Relaxed structures: Sb(0001) on Mo-ended MoC(0001) (tungsten carbide structure)

The metal film is strained to fit the substrate, and the learned potential PET-MAD placed it. DFT then relaxed the substrate's upper half and the film's two nearest planes, with the rest of the film rigid.

The interface (48 C, 48 Mo and 42 Sb atoms), relaxed in r2SCAN+rVV10:
138
Lattice="11.6238 0 0 5.8119 10.0666 0 0 0 29.0873" pbc="T T F"
C 1.454 0.84 5.5
C 4.36 0.84 5.5
C 7.266 0.84 5.5
C 10.172 0.84 5.5
C 2.907 3.357 5.5
C 5.813 3.357 5.5
C 8.719 3.357 5.5
C 11.625 3.357 5.5
C 4.36 5.873 5.5
C 7.266 5.873 5.5
C 10.172 5.873 5.5
C 13.078 5.873 5.5
C 5.813 8.39 5.5
C 8.719 8.39 5.5
C 11.624 8.39 5.5
C 14.531 8.39 5.5
Mo 0 0.001 6.581
Mo 2.906 0.001 6.581
Mo 5.812 0.001 6.581
Mo 8.718 0.001 6.581
Mo 1.453 2.518 6.581
Mo 4.359 2.518 6.581
Mo 7.265 2.518 6.581
Mo 10.171 2.518 6.581
Mo 2.906 5.034 6.581
Mo 5.812 5.034 6.581
Mo 8.718 5.034 6.581
Mo 11.624 5.034 6.581
Mo 4.359 7.551 6.581
Mo 7.265 7.551 6.581
Mo 10.171 7.551 6.581
Mo 13.077 7.551 6.581
C 1.453 0.839 8.069
C 4.359 0.839 8.069
C 7.265 0.839 8.069
C 10.171 0.839 8.069
C 2.906 3.356 8.069
C 5.812 3.356 8.069
C 8.718 3.356 8.069
C 11.624 3.356 8.069
C 4.359 5.872 8.069
C 7.265 5.872 8.069
C 10.171 5.872 8.069
C 13.077 5.872 8.069
C 5.812 8.389 8.069
C 8.718 8.389 8.069
C 11.624 8.389 8.069
C 14.53 8.389 8.069
Mo 2.907 0.002 9.441
Mo 5.811 -0.001 9.433
Mo 8.715 0 9.423
Mo 1.454 2.515 9.437
Mo 4.358 2.516 9.426
Mo 7.266 2.518 9.44
Mo 10.172 2.519 9.424
Mo 2.906 5.035 9.427
Mo 5.812 5.033 9.424
Mo 8.716 5.031 9.44
Mo 11.624 5.033 9.432
Mo 10.17 7.549 9.415
Mo 13.079 7.548 9.44
Mo 7.265 7.55 9.433
Mo 15.98 7.55 9.439
Mo 5.813 10.063 9.42
C 10.17 0.84 10.838
C 1.463 0.842 10.917
C 4.367 0.831 10.913
C 7.252 0.846 10.898
C 5.817 3.344 10.888
C 2.89 3.36 10.892
C 8.712 3.358 10.927
C 11.639 3.365 10.896
C 4.366 5.886 10.892
C 7.271 5.884 10.903
C 10.165 5.85 10.887
C 13.066 5.867 10.909
C 5.811 8.373 10.897
C 8.699 8.406 10.892
C 11.643 8.391 10.886
C 14.529 8.383 10.924
Mo 8.737 0.046 12.198
Mo 4.343 2.523 12.206
Mo 10.21 2.479 12.202
Mo 5.826 5.029 12.199
Mo 11.61 5.022 12.229
Mo 14.535 5.045 12.209
Mo 10.167 7.549 12.162
Mo 7.26 7.564 12.226
Mo 11.646 10.054 12.23
Mo 17.398 10.06 12.191
Mo 1.465 2.531 12.256
Mo 7.233 2.519 12.26
Mo 8.719 5.051 12.264
Mo 4.368 7.529 12.265
Mo 13.062 7.544 12.261
Mo 8.721 10.065 12.268
Sb 1.009 0.34 14.626
Sb 5.145 1.64 14.637
Sb 9.176 3.209 14.578
Sb 14.286 8.917 14.598
Sb 13.378 4.639 14.654
Sb 5.935 6.069 14.694
Sb 10.105 7.511 14.783
Sb 7.569 1.373 16.22
Sb 11.873 2.689 16.205
Sb 8.46 5.589 16.163
Sb 12.607 7.061 16.17
Sb 5.067 8.374 16.209
Sb 9.245 9.888 16.186
Sb 4.279 4.159 16.331
Sb 10.101 0.792 18.286
Sb 2.628 2.23 18.286
Sb 6.78 3.668 18.286
Sb 10.931 5.106 18.286
Sb 15.082 6.544 18.286
Sb 7.61 7.982 18.286
Sb 11.761 9.42 18.286
Sb 0.968 0.313 19.797
Sb 5.119 1.751 19.797
Sb 9.27 3.189 19.797
Sb 13.422 4.627 19.797
Sb 5.949 6.065 19.797
Sb 10.101 7.503 19.797
Sb 14.252 8.941 19.797
Sb 7.61 1.271 22.068
Sb 11.761 2.709 22.068
Sb 4.289 4.147 22.068
Sb 8.44 5.585 22.068
Sb 12.592 7.024 22.068
Sb 5.119 8.462 22.068
Sb 9.271 9.9 22.068
Sb 10.101 0.792 23.578
Sb 2.628 2.23 23.578
Sb 6.78 3.668 23.578
Sb 10.931 5.106 23.578
Sb 15.082 6.544 23.578
Sb 7.61 7.982 23.578
Sb 11.761 9.42 23.578

The substrate's slab alone (48 C and 48 Mo atoms), relaxed in r2SCAN+rVV10:
96
Lattice="11.6238 0 0 5.8119 10.0666 0 0 0 29.0873" pbc="T T F"
C 1.454 0.84 5.5
C 4.36 0.84 5.5
C 7.266 0.84 5.5
C 10.172 0.84 5.5
C 2.907 3.357 5.5
C 5.813 3.357 5.5
C 8.719 3.357 5.5
C 11.625 3.357 5.5
C 4.36 5.873 5.5
C 7.266 5.873 5.5
C 10.172 5.873 5.5
C 13.078 5.873 5.5
C 5.813 8.39 5.5
C 8.719 8.39 5.5
C 11.624 8.39 5.5
C 14.531 8.39 5.5
Mo 0 0.001 6.581
Mo 2.906 0.001 6.581
Mo 5.812 0.001 6.581
Mo 8.718 0.001 6.581
Mo 1.453 2.518 6.581
Mo 4.359 2.518 6.581
Mo 7.265 2.518 6.581
Mo 10.171 2.518 6.581
Mo 2.906 5.034 6.581
Mo 5.812 5.034 6.581
Mo 8.718 5.034 6.581
Mo 11.624 5.034 6.581
Mo 4.359 7.551 6.581
Mo 7.265 7.551 6.581
Mo 10.171 7.551 6.581
Mo 13.077 7.551 6.581
C 1.453 0.839 8.069
C 4.359 0.839 8.069
C 7.265 0.839 8.069
C 10.171 0.839 8.069
C 2.906 3.356 8.069
C 5.812 3.356 8.069
C 8.718 3.356 8.069
C 11.624 3.356 8.069
C 4.359 5.872 8.069
C 7.265 5.872 8.069
C 10.171 5.872 8.069
C 13.077 5.872 8.069
C 5.812 8.389 8.069
C 8.718 8.389 8.069
C 11.624 8.389 8.069
C 14.53 8.389 8.069
Mo 0 0 9.435
Mo 2.906 0 9.435
Mo 5.812 0 9.435
Mo 8.718 0 9.435
Mo 1.453 2.517 9.435
Mo 4.359 2.517 9.435
Mo 7.265 2.517 9.435
Mo 10.171 2.517 9.435
Mo 2.906 5.034 9.435
Mo 5.812 5.034 9.435
Mo 8.718 5.034 9.435
Mo 11.624 5.034 9.435
Mo 4.359 7.55 9.435
Mo 7.265 7.55 9.435
Mo 10.171 7.55 9.435
Mo 13.077 7.55 9.435
C 1.453 0.839 10.896
C 4.359 0.839 10.896
C 7.265 0.839 10.896
C 10.171 0.839 10.896
C 2.906 3.356 10.896
C 5.812 3.356 10.896
C 8.718 3.356 10.896
C 11.624 3.356 10.896
C 4.359 5.872 10.896
C 7.265 5.872 10.896
C 10.171 5.872 10.896
C 13.077 5.872 10.896
C 5.812 8.389 10.896
C 8.718 8.389 10.896
C 11.624 8.389 10.896
C 14.53 8.389 10.896
Mo 0 0 12.217
Mo 2.906 0 12.217
Mo 5.812 0 12.217
Mo 8.718 0 12.217
Mo 1.453 2.517 12.217
Mo 4.359 2.517 12.217
Mo 7.265 2.517 12.217
Mo 10.171 2.517 12.217
Mo 2.906 5.034 12.217
Mo 5.812 5.034 12.217
Mo 8.718 5.034 12.217
Mo 11.624 5.034 12.217
Mo 4.359 7.55 12.217
Mo 7.265 7.55 12.217
Mo 10.171 7.55 12.217
Mo 13.077 7.55 12.217

The strained film alone (42 Sb atoms), relaxed in r2SCAN+rVV10:
42
Lattice="11.6238 0 0 5.8119 10.0666 0 0 0 29.0873" pbc="T T F"
Sb 0.962 0.307 14.578
Sb 5.113 1.745 14.578
Sb 9.265 3.183 14.578
Sb 13.416 4.622 14.578
Sb 5.944 6.06 14.578
Sb 10.095 7.498 14.578
Sb 14.246 8.936 14.578
Sb 7.604 1.266 16.065
Sb 11.756 2.704 16.065
Sb 4.283 4.142 16.065
Sb 8.435 5.58 16.065
Sb 12.586 7.018 16.065
Sb 5.113 8.457 16.065
Sb 9.265 9.895 16.065
Sb 10.093 0.784 18.335
Sb 2.621 2.223 18.335
Sb 6.772 3.661 18.335
Sb 10.923 5.099 18.335
Sb 15.075 6.537 18.335
Sb 7.602 7.975 18.335
Sb 11.754 9.413 18.335
Sb 0.96 0.305 19.846
Sb 5.111 1.743 19.846
Sb 9.263 3.181 19.846
Sb 13.414 4.619 19.846
Sb 5.942 6.057 19.846
Sb 10.093 7.496 19.846
Sb 14.244 8.934 19.846
Sb 7.602 1.264 22.117
Sb 11.754 2.702 22.117
Sb 4.281 4.14 22.117
Sb 8.433 5.578 22.117
Sb 12.584 7.016 22.117
Sb 5.111 8.454 22.117
Sb 9.263 9.892 22.117
Sb 10.093 0.784 23.627
Sb 2.621 2.223 23.627
Sb 6.772 3.661 23.627
Sb 10.923 5.099 23.627
Sb 15.075 6.537 23.627
Sb 7.602 7.975 23.627
Sb 11.754 9.413 23.627
